Relaxed crystal structures

Rh2TeO6 (P42/mnm), relaxed in r2SCAN+U:
{"group": "P4_2/mnm", "cell": {"a": 4.585, "c": 9.327}, "sites": [["Te", "2a", 0, 0, 0], ["Rh", "4e", 0, 0, 0.3331], ["O", "4f", 0.3017, 0.3017, 0], ["O", "8j", 0.3094, 0.3094, 0.3373]]}

Rh2TeO6 (Pnnm), relaxed in r2SCAN+U:
{"group": "Pnnm", "cell": {"a": 4.504, "b": 4.654, "c": 9.29}, "sites": [["Te", "2a", 0, 0, 0], ["Rh", "4e", 0, 0, 0.3329], ["O", "4g", 0.2692, 0.3345, 0], ["O", "8h", 0.2752, 0.3404, 0.3368]]}

Rh2TeO6 (Pnnm), relaxed in r2SCANh:
{"group": "Pnnm", "cell": {"a": 4.5, "b": 4.626, "c": 9.248}, "sites": [["Te", "2a", 0, 0, 0], ["Rh", "4e", 0, 0, 0.3332], ["O", "4g", 0.2771, 0.3227, 0], ["O", "8h", 0.2866, 0.3317, 0.3381]]}
